Relaxed structures from a DFT study of Si substituting for Cu at the coincidence interface of Al-terminated θ-CuAl2(001) with O-terminated α-quartz SiO2(0001)

They can include metastable forms and reference structures, such as a clean host or a free molecule. Learned potentials proposed many of the starting structures, and made any amorphous part.

A periodic cell (Al60Cu29O60Si26), relaxed in r2SCAN with the first 33 atoms held:
175
Lattice="6.0007 6.0007 0 -12.0015 6.0007 0 0.1169 0.6609 22.6178" pbc="T T T"
Al 0.619 3.66 0.053
Al -5.55 5.508 0.087
Al 3.239 3.536 0.199
Al -7.924 4.222 0.271
Cu -5.971 8.107 0.367
Cu 0.267 1.267 0.821
Al 4.254 6.035 0.824
Al -0.19 6.169 0.822
Cu -5.81 2.96 0.87
Al -7.875 6.956 1.012
Cu -3.74 4.125 1.244
Al -4.161 9.247 1.242
Si 0.973 8.276 19.82
Si -8.948 5.575 20.029
Si -3.844 6.82 20.084
Si -0.735 3.488 20.204
Si -7.188 10.127 20.227
O -0.461 8.734 20.315
O -10.153 6.341 20.795
O -2.442 6.659 20.939
O -5.091 6.608 21.023
O 2.003 7.923 21.016
O -8.457 9.69 21.11
O -2.273 10.514 21.092
O 0.512 3.317 21.195
O -2.027 3.926 21.155
Al -1.923 8.589 21.187
O -5.868 10.186 21.176
Cu -9.641 8.009 22.038
Al -5.25 11.638 22.083
Al -3.192 2.905 22.272
Al -2.028 5.475 22.258
Cu 2.129 6.307 22.436
Cu -2.005 7.805 1.085
Cu -9.865 5.678 1.399
Cu -1.152 3.596 1.74
Cu -4.206 6.752 1.752
Cu 1.936 7.023 1.811
Cu -7.145 9.706 1.959
Al -2.233 5.674 2.849
Al 0.864 4.766 2.975
Al -5.204 4.77 3.087
Al -6.133 7.7 3.108
Al -0.21 7.723 3.107
Al -0.259 1.642 3.169
Al -9.231 8.823 3.221
Al -3.21 2.832 3.26
Al 3.799 5.64 3.342
Al -8.106 5.751 3.305
Al -2.998 8.571 3.33
Al -5.022 10.528 3.398
Cu -7.097 3.735 4.226
Cu -1.127 3.756 4.218
Cu -10.189 6.717 4.232
Cu -4.15 6.686 4.332
Cu 1.829 6.732 4.284
Cu -7.139 9.679 4.429
Al -0.182 5.771 5.407
Al -2.086 1.679 5.486
Al 0.909 2.738 5.479
Al -5.065 2.775 5.46
Al -3.161 4.713 5.467
Al -6.152 5.768 5.473
Al -3.208 10.623 5.537
Al 2.774 4.641 5.637
Al -2.097 7.608 5.583
Al -8.149 7.653 5.56
Al -5.118 8.698 5.575
Al -6.198 11.766 5.594
Cu -1.139 3.753 6.603
Cu -1.115 9.679 6.576
Cu 1.9 6.732 6.734
Cu -10.145 6.675 6.811
Cu -4.156 6.72 6.796
Cu -7.188 9.697 6.855
Al -7.847 5.774 7.68
Al -0.191 7.556 7.726
Al -0.216 1.74 7.846
Al -3.125 2.757 7.845
Al -5.001 4.631 7.823
Al 0.847 4.745 7.811
Al -2.175 5.706 7.936
Al -5.141 10.456 7.883
Al 3.929 5.796 7.997
Al -3.134 8.719 7.965
Al -9.235 8.84 8.014
Al -6.088 7.76 8.059
Cu -0.972 9.57 8.874
Cu -1.148 3.736 9
Si -10.039 6.386 9.102
Cu 1.96 6.776 9.242
Cu -4.096 6.787 9.359
Cu -7.197 9.75 9.424
Al -7.908 7.348 10.066
Al -8.417 4.728 10.212
Al 0.635 8.534 10.242
Al -5.895 5.374 10.267
Al 0.795 4.142 10.356
Al -2.092 7.907 10.412
Al -2.414 2.472 10.56
Al -5.609 11.094 10.636
Al -1.681 5.295 10.842
Al 3.362 5.557 10.814
Al -5.508 8.184 10.836
Al 1.569 1.865 11.054
O -5.278 3.962 11.487
O -2.419 9.519 11.607
O 4.146 7.145 11.712
O -4.912 9.751 11.703
O -2.709 3.985 11.772
O -0.113 5.022 11.775
O -8.789 7.617 11.759
O -11.4 6.505 11.883
O 2.396 5.358 12.275
O -6.275 7.677 12.374
Si -4.11 4.167 12.618
Si -3.619 9.568 12.705
Si -0.687 0.874 12.836
Si 0.959 5.447 12.946
Si -7.731 7.856 12.991
O -4.276 5.649 13.211
O 0.466 6.884 13.537
O -3.546 8.168 13.47
O -0.399 2.217 13.639
O -8.048 9.319 13.595
O -3.61 10.815 13.7
O -4.185 3.086 13.804
O 5.115 5.636 13.832
O 0.96 4.385 14.167
O -7.999 6.81 14.184
Si -3.862 6.803 14.263
Si 1.065 7.914 14.639
Si -7.393 10.331 14.654
Si 0.038 3.244 14.811
Si -8.803 5.606 14.863
O -2.522 6.298 15.007
O -5.031 7.113 15.323
O -1.297 3.936 15.368
O -6.188 9.532 15.402
O -7.755 4.575 15.493
O 2.137 7.097 15.516
O -0.08 8.558 15.582
O 3.549 4.825 15.747
O 0.844 2.455 15.947
O -9.862 6.153 15.943
Si -2.012 5.194 16.078
Si -5.685 8.251 16.27
Si 2.714 5.966 16.523
Si -0.886 9.647 16.472
O -3.284 4.522 16.797
Si -10.505 7.313 16.879
O -0.986 5.972 17.047
O -6.883 7.493 17.05
O -5.86 4.586 17.291
O 1.515 5.176 17.277
O -4.559 8.805 17.288
O 3.702 6.774 17.501
O -1.934 8.931 17.491
O -11.673 6.659 17.779
O -9.349 7.986 17.796
Si -4.389 4.644 17.958
Si 0.218 5.709 18.103
Si -3.344 9.225 18.233
Si -7.826 7.803 18.337
Si 4.915 6.8 18.561
O -4.054 6.059 18.683
O -3.459 10.753 18.717
O 0.741 7.046 18.797
O -4.254 3.451 19.004
O -7.134 9.114 18.963
O -0.384 4.668 19.161
O -1.126 2.186 19.364
O -7.852 6.63 19.455
O 4.683 5.618 19.612
O -3.41 8.388 19.665

A periodic cell (Al60Cu29O60Si26), relaxed in r2SCAN with the first 33 atoms held:
175
Lattice="6.0007 6.0007 0 -12.0015 6.0007 0 0.1169 0.6609 22.6178" pbc="T T T"
Al 0.619 3.66 0.053
Al -5.55 5.508 0.087
Al 3.239 3.536 0.199
Al -7.924 4.222 0.271
Cu -5.971 8.107 0.367
Cu 0.267 1.267 0.821
Al 4.254 6.035 0.824
Al -0.19 6.169 0.822
Cu -5.81 2.96 0.87
Al -7.875 6.956 1.012
Cu -3.74 4.125 1.244
Al -4.161 9.247 1.242
Si 0.973 8.276 19.82
Si -8.948 5.575 20.029
Si -3.844 6.82 20.084
Si -0.735 3.488 20.204
Si -7.188 10.127 20.227
O -0.461 8.734 20.315
O -10.153 6.341 20.795
O -2.442 6.659 20.939
O -5.091 6.608 21.023
O 2.003 7.923 21.016
O -8.457 9.69 21.11
O -2.273 10.514 21.092
O 0.512 3.317 21.195
O -2.027 3.926 21.155
Al -1.923 8.589 21.187
O -5.868 10.186 21.176
Cu -9.641 8.009 22.038
Al -5.25 11.638 22.083
Al -3.192 2.905 22.272
Al -2.028 5.475 22.258
Cu 2.129 6.307 22.436
Cu -2.008 7.802 1.075
Cu -9.875 5.682 1.42
Cu -1.162 3.542 1.74
Cu -4.19 6.733 1.758
Cu 1.929 6.996 1.817
Cu -7.149 9.664 1.946
Al -2.226 5.621 2.874
Al 0.829 4.719 2.983
Al -5.208 4.748 3.091
Al -6.127 7.653 3.102
Al -0.212 7.671 3.12
Al -0.305 1.564 3.152
Al -9.246 8.789 3.187
Al -3.244 2.792 3.274
Al 3.777 5.573 3.331
Al -8.074 5.705 3.282
Al -3.003 8.523 3.333
Al -5.037 10.458 3.389
Cu -10.19 6.654 4.14
Cu -7.087 3.682 4.233
Cu -1.144 3.664 4.232
Cu 1.808 6.66 4.295
Cu -4.144 6.639 4.351
Cu -7.133 9.613 4.409
Al -0.204 5.678 5.423
Al -2.11 1.588 5.501
Al 0.879 2.623 5.451
Al -3.17 4.647 5.482
Al -6.148 5.714 5.5
Al -8.14 7.602 5.497
Al 0.935 8.701 5.502
Al -3.181 10.568 5.509
Al -6.197 11.706 5.534
Al 2.789 4.521 5.59
Al -2.082 7.553 5.58
Al -5.107 8.664 5.609
Cu -1.169 3.637 6.62
Cu -1.108 9.647 6.594
Cu -10.142 6.605 6.662
Cu 1.889 6.577 6.765
Cu -4.133 6.664 6.814
Cu -7.165 9.628 6.852
Al 0.867 4.404 7.69
Al -7.913 5.777 7.663
Al -0.217 7.528 7.77
Al -3.13 2.652 7.879
Al -4.971 4.593 7.863
Al -2.144 5.658 7.94
Al 4.031 5.745 7.894
Al -5.089 10.537 7.872
Al -0.037 1.633 8.022
Al -9.182 8.593 8.021
Al -3.08 8.682 7.954
Al -6.064 7.746 8.089
Cu -0.904 9.558 8.907
Cu -1.217 3.65 9.032
Cu -9.996 6.365 9.084
Si 1.735 6.372 9.126
Cu -4.065 6.816 9.379
Cu -7.188 9.764 9.418
Al -8.536 4.699 10.099
Al -7.942 7.292 10.09
Al 0.724 4.102 10.348
Al -5.949 5.441 10.277
Al 0.841 8.651 10.273
Al -2.005 7.968 10.441
Al -5.521 11.164 10.586
Al -2.565 2.635 10.731
Al 3.434 5.531 10.804
Al -1.701 5.374 10.854
Al -5.549 8.223 10.85
Al -10.416 7.831 10.961
O -5.351 4.184 11.542
O -2.443 9.554 11.563
O -0.109 5.077 11.733
O 4.109 7.174 11.663
O -4.93 9.79 11.708
O -8.8 7.641 11.773
O -2.711 4.178 11.892
O -11.429 6.558 11.862
O 2.391 5.387 12.211
O -6.287 7.721 12.396
Si -4.169 4.309 12.658
Si -3.62 9.629 12.69
Si -0.72 0.932 12.801
Si 0.967 5.486 12.907
Si -7.748 7.911 13
O -4.321 5.772 13.282
O 0.489 6.92 13.517
O -3.519 8.266 13.515
O -0.483 2.29 13.6
O -8.052 9.39 13.57
O -3.583 10.906 13.647
O -4.248 3.183 13.809
O 5.096 5.704 13.816
O 0.958 4.407 14.113
O -8.013 6.9 14.225
Si -3.856 6.907 14.312
Si 1.049 7.971 14.621
Si -7.41 10.399 14.639
Si 0.024 3.286 14.777
Si -8.8 5.658 14.853
O -2.521 6.372 15.043
O -1.271 4.009 15.388
O -5.029 7.206 15.362
O -6.218 9.604 15.414
O -7.753 4.614 15.465
O 2.137 7.177 15.506
O -0.118 8.565 15.574
O 3.518 4.89 15.72
O 0.844 2.458 15.878
O -9.871 6.156 15.948
Si -2.031 5.241 16.094
Si -5.731 8.321 16.289
Si 2.678 6.019 16.503
Si -0.914 9.667 16.455
O -3.313 4.54 16.775
Si -10.533 7.33 16.852
O -6.936 7.534 17.029
O -1.048 6.016 17.108
O 1.459 5.214 17.212
O -5.885 4.587 17.295
O -4.63 8.856 17.341
O 3.647 6.787 17.531
O -1.983 8.954 17.456
O -11.72 6.687 17.732
O -9.396 8.002 17.799
Si -4.407 4.647 17.95
Si 0.196 5.721 18.103
Si -3.372 9.239 18.237
Si -7.867 7.819 18.329
Si 4.889 6.807 18.556
O -4.064 6.056 18.685
O -3.473 10.763 18.726
O 0.748 7.034 18.817
O -4.262 3.448 18.991
O -7.161 9.12 18.96
O -0.369 4.654 19.154
O -1.137 2.184 19.375
O -7.867 6.638 19.442
O 4.695 5.618 19.608
O -3.406 8.388 19.665

A slab (Al60Cu29O60Si26, net moment 1.7 μB), relaxed in r2SCAN with the first 33 atoms held:
175
Lattice="6.0007 6.0007 0 -12.0015 6.0007 0 0 0 34.44" pbc="T T F"
Si 0.973 8.276 14.96
Si -8.948 5.575 15.169
Si -3.844 6.82 15.224
Si -0.735 3.488 15.343
Si -7.188 10.127 15.366
O -0.461 8.734 15.455
O -10.153 6.341 15.935
O -2.442 6.659 16.078
O 3.544 3.689 16.25
O -8.274 4.513 16.232
O -5.091 6.608 16.162
O 2.003 7.923 16.155
O 0.512 3.317 16.334
O -2.027 3.926 16.295
Al -1.923 8.589 16.326
O -5.868 10.186 16.315
Al -11.251 5.637 17.222
Cu -9.641 8.009 17.177
Al -3.192 2.905 17.411
Al -2.028 5.475 17.397
Cu 2.129 6.307 17.576
Al 0.736 4.32 17.81
Al -5.433 6.169 17.845
Al 3.356 4.197 17.956
Al -7.807 4.883 18.028
Cu -5.854 8.768 18.124
Cu 0.384 1.928 18.578
Cu -5.693 3.621 18.627
Al 4.371 6.695 18.581
Al -0.073 6.829 18.58
Al -7.758 7.617 18.769
Cu -3.624 4.786 19.001
Al -4.044 9.908 18.999
O -8.614 7.806 6.537
O -3.506 9.715 6.499
O -0.247 0.685 6.577
O -3.264 3.976 6.569
O 1.541 5.706 6.675
O -10.895 6.519 7.418
O -6.271 7.831 7.603
O -2.167 4.126 7.745
O 2.667 5.835 7.822
Si -4.078 9.253 7.904
Si -7.911 7.77 7.985
Si -3.748 4.032 8.112
O -5.755 9.101 8.079
Si -0.336 0.58 8.187
Si 1.139 5.424 8.216
O -3.462 7.804 8.328
O -4.452 5.33 8.738
O -4.343 2.748 8.84
O 0.855 3.966 8.79
O -8.24 6.422 8.813
O 5.2 5.305 8.99
O -8.242 9 8.993
O -0.688 1.848 9.1
O 0.288 6.516 9.056
O -3.821 10.294 9.145
Si -3.897 6.704 9.399
Si -0.031 3.114 9.836
Si -7.515 10.152 9.838
Si -8.954 5.437 9.856
Si 0.896 7.782 9.875
O -2.596 6.332 10.291
O -1.213 4.04 10.403
O -5.058 7.264 10.376
O -7.795 4.749 10.75
O 3.325 4.899 10.69
O -0.261 8.588 10.65
O -9.933 6.253 10.875
O 1.951 7.186 10.942
O -6.461 9.518 10.897
O 0.88 2.592 11.072
Si -1.938 5.21 11.224
Si -5.687 8.237 11.476
Si -6.907 3.725 11.588
Si 2.694 5.966 11.696
Si -10.466 7.373 11.903
O -3.104 4.444 12.047
O -0.882 5.973 12.18
O -5.738 4.554 12.346
O -6.722 7.331 12.34
O -4.511 8.784 12.451
O 1.608 5.118 12.572
O 3.807 6.693 12.605
O -1.877 9.014 12.703
O -9.251 7.947 12.828
O 0.416 0.74 12.906
Si -4.312 4.619 13.085
Si 0.268 5.689 13.271
Si -3.317 9.239 13.383
Si -7.78 7.762 13.474
Si -1.005 0.797 13.673
O -4.025 6.045 13.836
O -9.486 4.76 13.883
O 0.761 7.034 13.977
O -7.144 9.104 14.12
O -4.252 3.468 14.193
O -0.4 4.701 14.352
O -1.113 2.176 14.515
O -7.862 6.651 14.663
O 4.766 5.63 14.765
O -3.393 8.397 14.838
Cu -1.885 8.478 18.876
Cu -9.751 6.345 19.191
Cu -1.041 4.286 19.51
Cu -4.095 7.397 19.546
Cu 2.031 7.704 19.579
Cu -7.021 10.352 19.694
Al -2.113 6.33 20.641
Al 0.947 5.44 20.753
Al -0.201 2.296 20.888
Al 2.863 3.505 20.913
Al -5.133 5.401 20.882
Al -6.028 8.329 20.86
Al -0.118 8.412 20.892
Al -3.109 3.512 21.024
Al 3.909 6.301 21.065
Al -7.955 6.352 21.071
Al -2.876 9.232 21.122
Al -4.899 11.163 21.139
Cu -10.083 7.377 21.869
Cu -1.027 4.401 22.001
Cu 1.919 7.402 22.02
Cu -4.051 7.324 22.093
Cu -7.015 10.318 22.117
Cu -7.004 4.371 22.169
Al -0.096 0.419 23.235
Al -1.996 2.328 23.227
Al 1.008 3.39 23.157
Al -3.059 5.33 23.222
Al -0.078 6.404 23.191
Al -8.045 8.301 23.207
Al -4.983 3.432 23.299
Al -9.084 5.303 23.325
Al 2.882 5.266 23.291
Al -6.09 6.412 23.334
Al -4.983 9.371 23.309
Al -1.952 8.291 23.402
Cu -1.022 4.361 24.413
Cu 1.996 7.332 24.414
Cu -10.082 7.373 24.399
Cu -4.037 7.343 24.5
Cu -7.035 10.329 24.495
Cu -7.025 4.359 24.663
Al -0.1 2.318 25.589
Al -3.065 3.391 25.6
Al 2.896 3.391 25.624
Al 1.019 5.293 25.591
Al -1.975 6.374 25.622
Al 4.036 6.386 25.624
Al -8.05 6.51 25.627
Al -0.021 8.201 25.636
Al -5.001 11.329 25.633
Al -4.92 5.317 25.687
Al -6.084 8.309 25.681
Al -3.151 9.387 25.701
Cu -1.036 4.361 26.883
Cu 2.024 7.316 26.864
Cu -10.095 7.386 26.889
Cu -7.036 10.336 26.948
Cu -4.022 7.354 26.983
Si -7.023 4.352 27.082
Al -0.142 0.425 27.89
Al -1.944 2.297 27.874
Al -4.822 3.289 27.941
Al 1.011 3.451 27.865
Al -3.12 5.224 27.872
Al 2.888 5.257 27.87
Al -9.23 5.402 27.943
Al -6.133 6.618 27.929
Al -1.858 8.035 27.879
Al -8.081 8.32 27.924
Al -4.933 9.465 27.914
Al 0.073 6.303 27.951

A slab (Al60Cu29O60Si26, net moment 1.7 μB), relaxed in r2SCAN with the first 33 atoms held:
175
Lattice="6.0007 6.0007 0 -12.0015 6.0007 0 0 0 34.44" pbc="T T F"
Si 0.973 8.276 14.96
Si -8.948 5.575 15.169
Si -3.844 6.82 15.224
Si -0.735 3.488 15.343
Si -7.188 10.127 15.366
O -0.461 8.734 15.455
O -10.153 6.341 15.935
O -2.442 6.659 16.078
O 3.544 3.689 16.25
O -8.274 4.513 16.232
O -5.091 6.608 16.162
O 2.003 7.923 16.155
O 0.512 3.317 16.334
O -2.027 3.926 16.295
Al -1.923 8.589 16.326
O -5.868 10.186 16.315
Al -11.251 5.637 17.222
Cu -9.641 8.009 17.177
Al -3.192 2.905 17.411
Al -2.028 5.475 17.397
Cu 2.129 6.307 17.576
Al 0.736 4.32 17.81
Al -5.433 6.169 17.845
Al 3.356 4.197 17.956
Al -7.807 4.883 18.028
Cu -5.854 8.768 18.124
Cu 0.384 1.928 18.578
Cu -5.693 3.621 18.627
Al 4.371 6.695 18.581
Al -0.073 6.829 18.58
Al -7.758 7.617 18.769
Cu -3.624 4.786 19.001
Al -4.044 9.908 18.999
O -8.608 7.802 6.536
O -3.502 9.716 6.5
O -0.247 0.687 6.576
O -3.266 3.976 6.569
O 1.53 5.708 6.67
O -10.895 6.518 7.416
O -6.266 7.831 7.606
O -2.168 4.126 7.744
O 2.662 5.835 7.811
Si -4.075 9.254 7.904
Si -7.908 7.768 7.986
Si -3.749 4.032 8.112
O -5.752 9.103 8.077
Si -0.336 0.58 8.186
Si 1.136 5.425 8.213
O -3.46 7.806 8.329
O -4.453 5.331 8.738
O -4.343 2.749 8.842
O 0.855 3.967 8.79
O -8.239 6.42 8.812
O 5.197 5.306 8.987
O -8.24 8.999 8.993
O -0.685 1.848 9.1
O 0.287 6.517 9.056
O -3.821 10.295 9.146
Si -3.896 6.705 9.4
Si -0.03 3.115 9.836
Si -7.515 10.153 9.837
Si -8.952 5.438 9.857
Si 0.896 7.782 9.876
O -2.596 6.331 10.291
O -1.212 4.04 10.403
O -5.058 7.265 10.376
O -7.794 4.749 10.75
O 3.324 4.897 10.69
O -0.261 8.588 10.652
O -9.932 6.254 10.875
O 1.95 7.184 10.941
O -6.459 9.52 10.895
O 0.881 2.594 11.071
Si -1.938 5.21 11.224
Si -5.687 8.238 11.476
Si -6.907 3.725 11.589
Si 2.693 5.965 11.696
Si -10.466 7.374 11.902
O -3.104 4.443 12.047
O -0.883 5.973 12.18
O -5.738 4.554 12.347
O -6.723 7.333 12.339
O -4.511 8.784 12.451
O 1.607 5.117 12.572
O 3.806 6.693 12.605
O -1.877 9.015 12.704
O -9.252 7.948 12.829
O 0.416 0.741 12.904
Si -4.312 4.619 13.086
Si 0.268 5.689 13.272
Si -3.317 9.238 13.384
Si -7.78 7.763 13.474
Si -1.005 0.797 13.672
O -4.025 6.044 13.836
O -9.487 4.76 13.883
O 0.761 7.034 13.977
O -7.144 9.104 14.12
O -4.252 3.468 14.193
O -0.401 4.702 14.352
O -1.113 2.177 14.515
O -7.862 6.651 14.662
O 4.766 5.63 14.765
O -3.393 8.397 14.838
Cu -1.888 8.474 18.866
Cu -9.758 6.345 19.19
Cu -1.035 4.259 19.511
Cu -4.095 7.398 19.543
Cu 2.038 7.698 19.58
Cu -7.031 10.34 19.718
Al -2.104 6.315 20.625
Al 0.953 5.421 20.747
Al -0.19 2.271 20.9
Al -5.12 5.402 20.862
Al -6.029 8.33 20.878
Al -0.117 8.386 20.873
Al -3.109 3.505 21.028
Al 2.883 3.499 20.955
Al 3.91 6.279 21.083
Al -7.963 6.361 21.058
Al -2.89 9.225 21.107
Al -4.916 11.154 21.149
Cu -10.08 7.362 21.886
Cu -1.014 4.373 22.003
Cu 1.921 7.388 22.02
Cu -6.999 4.364 22.093
Cu -4.041 7.317 22.084
Cu -7.015 10.312 22.183
Al -1.999 2.314 23.236
Al 1.021 3.376 23.168
Al -3.04 5.322 23.217
Al -0.074 6.384 23.186
Al -8.03 8.286 23.247
Al -0.099 0.403 23.277
Al -4.989 3.432 23.263
Al -9.075 5.285 23.293
Al 2.889 5.264 23.336
Al -6.076 6.397 23.291
Al -4.982 9.355 23.34
Al -1.951 8.263 23.358
Cu -1.012 4.345 24.416
Cu -10.057 7.335 24.409
Cu 1.943 7.365 24.419
Cu -7.032 4.35 24.518
Cu -4.014 7.303 24.489
Cu -7.036 10.32 24.637
Al -0.083 2.292 25.584
Al 2.838 3.342 25.63
Al -3.075 3.403 25.6
Al 1.01 5.307 25.605
Al -8.007 6.405 25.642
Al -1.955 6.363 25.635
Al 3.965 6.46 25.633
Al -0.087 8.295 25.646
Al -4.929 11.316 25.644
Al -4.98 5.267 25.676
Al -6.046 8.213 25.679
Al -3.083 9.373 25.681
Cu -1.018 4.311 26.882
Cu -10.062 7.333 26.916
Cu -4.008 7.298 26.946
Cu 1.939 7.355 26.876
Cu -7.039 4.346 26.973
Si -7.03 10.336 27.063
Al -0.141 0.596 27.892
Al -2.067 2.334 27.916
Al -4.941 3.41 27.89
Al 1.042 3.416 27.869
Al -3.076 5.211 27.882
Al -9.136 5.267 27.901
Al 2.755 5.344 27.922
Al -6.098 6.423 27.916
Al -0.089 6.364 27.901
Al -8.035 8.141 27.945
Al -1.903 8.214 27.888
Al -4.835 9.325 27.972

A slab (Al60Cu29O60Si26, net moment 1.7 μB), relaxed in r2SCAN with the first 33 atoms held:
175
Lattice="6.0007 6.0007 0 -12.0015 6.0007 0 0 0 34.44" pbc="T T F"
Si 0.973 8.276 14.96
Si -8.948 5.575 15.169
Si -3.844 6.82 15.224
Si -0.735 3.488 15.343
Si -7.188 10.127 15.366
O -0.461 8.734 15.455
O -10.153 6.341 15.935
O -2.442 6.659 16.078
O 3.544 3.689 16.25
O -8.274 4.513 16.232
O -5.091 6.608 16.162
O 2.003 7.923 16.155
O 0.512 3.317 16.334
O -2.027 3.926 16.295
Al -1.923 8.589 16.326
O -5.868 10.186 16.315
Al -11.251 5.637 17.222
Cu -9.641 8.009 17.177
Al -3.192 2.905 17.411
Al -2.028 5.475 17.397
Cu 2.129 6.307 17.576
Al 0.736 4.32 17.81
Al -5.433 6.169 17.845
Al 3.356 4.197 17.956
Al -7.807 4.883 18.028
Cu -5.854 8.768 18.124
Cu 0.384 1.928 18.578
Cu -5.693 3.621 18.627
Al 4.371 6.695 18.581
Al -0.073 6.829 18.58
Al -7.758 7.617 18.769
Cu -3.624 4.786 19.001
Al -4.044 9.908 18.999
O -8.604 7.802 6.535
O -3.506 9.716 6.499
O -0.244 0.695 6.58
O -3.262 3.979 6.571
O 1.538 5.704 6.675
O -10.894 6.529 7.424
O -6.266 7.827 7.609
O -2.167 4.128 7.748
O 2.666 5.83 7.82
Si -4.077 9.253 7.903
Si -7.908 7.768 7.986
Si -3.748 4.032 8.113
O -5.754 9.101 8.079
Si -0.337 0.583 8.19
Si 1.138 5.421 8.217
O -3.461 7.804 8.327
O -4.454 5.33 8.74
O -4.344 2.748 8.839
O 0.852 3.963 8.79
O -8.238 6.421 8.815
O 5.201 5.304 8.987
O -8.241 9 8.992
O -0.693 1.847 9.107
O 0.29 6.514 9.059
O -3.822 10.295 9.144
Si -3.897 6.705 9.399
Si -0.032 3.114 9.839
Si -7.515 10.153 9.836
Si -8.954 5.437 9.857
Si 0.897 7.782 9.875
O -2.597 6.333 10.291
O -1.212 4.042 10.406
O -5.059 7.266 10.375
O -0.261 8.588 10.65
O 3.323 4.9 10.687
O -7.796 4.747 10.75
O -9.933 6.253 10.875
O 1.952 7.189 10.942
O -6.462 9.52 10.897
O 0.88 2.592 11.073
Si -1.939 5.212 11.225
Si -5.688 8.238 11.476
Si -6.908 3.724 11.588
Si 2.693 5.966 11.694
Si -10.466 7.372 11.903
O -3.106 4.444 12.047
O -0.885 5.975 12.183
O -5.74 4.553 12.348
O -6.723 7.332 12.34
O -4.511 8.786 12.451
O 1.605 5.118 12.569
O 3.807 6.691 12.606
O -1.878 9.013 12.703
O -9.252 7.947 12.829
O 0.416 0.739 12.906
Si -4.313 4.619 13.086
Si 0.267 5.69 13.271
Si -3.317 9.238 13.383
Si -7.78 7.762 13.475
Si -1.005 0.797 13.673
O -4.026 6.045 13.836
O -9.486 4.76 13.882
O 0.762 7.033 13.977
O -7.145 9.105 14.12
O -4.252 3.468 14.194
O -0.4 4.701 14.352
O -1.113 2.177 14.514
O -7.861 6.651 14.663
O 4.766 5.631 14.767
O -3.393 8.397 14.838
Cu -1.887 8.473 18.865
Cu -9.756 6.346 19.183
Cu -1.039 4.269 19.512
Cu -4.094 7.401 19.542
Cu 2.036 7.682 19.601
Cu -7.03 10.353 19.698
Al -2.117 6.319 20.638
Al 0.947 5.444 20.775
Al -0.197 2.291 20.897
Al 2.861 3.506 20.922
Al -5.119 5.411 20.864
Al -6.035 8.327 20.859
Al -0.107 8.388 20.891
Al -3.118 3.5 21.042
Al 3.884 6.306 21.077
Al -7.964 6.362 21.051
Al -2.885 9.23 21.106
Al -4.903 11.16 21.139
Cu -10.087 7.373 21.893
Cu -1.025 4.394 21.999
Cu -6.996 4.371 22.084
Cu -4.046 7.325 22.095
Cu 1.915 7.399 22.088
Cu -7.025 10.322 22.112
Al -0.093 0.411 23.248
Al 1.016 3.385 23.17
Al -3.063 5.333 23.222
Al -0.083 6.406 23.227
Al -8.041 8.296 23.211
Al -2.005 2.311 23.264
Al -4.994 3.44 23.292
Al -9.086 5.308 23.292
Al 2.877 5.281 23.324
Al -6.087 6.415 23.289
Al -4.983 9.361 23.311
Al -1.97 8.28 23.365
Cu -1.023 4.355 24.401
Cu -10.063 7.354 24.43
Cu -7.06 4.382 24.507
Cu -4.042 7.33 24.512
Cu -7.023 10.305 24.484
Cu 1.96 7.357 24.56
Al -0.088 2.304 25.593
Al 2.916 3.368 25.639
Al -3.063 3.481 25.586
Al 0.992 5.236 25.596
Al -1.968 6.383 25.636
Al 4.08 6.352 25.624
Al -0.145 8.341 25.636
Al -4.991 11.302 25.643
Al -5.015 5.3 25.679
Al -8.024 6.428 25.656
Al -6.087 8.283 25.689
Al -3.113 9.403 25.691
Cu -1.035 4.337 26.872
Cu -10.08 7.361 26.931
Cu -7.029 10.326 26.929
Cu -7.075 4.369 26.96
Cu -4.026 7.329 26.98
Si 1.967 7.349 26.989
Al -0.12 0.379 27.897
Al -1.854 2.315 27.897
Al -5.04 3.505 27.945
Al 1.038 3.459 27.859
Al -3.11 5.211 27.868
Al 2.953 5.19 27.941
Al -9.159 5.295 27.912
Al -6.158 6.468 27.907
Al -1.907 8.239 27.881
Al -8.01 8.275 27.916
Al -4.954 9.421 27.923
Al -0.153 6.311 27.96
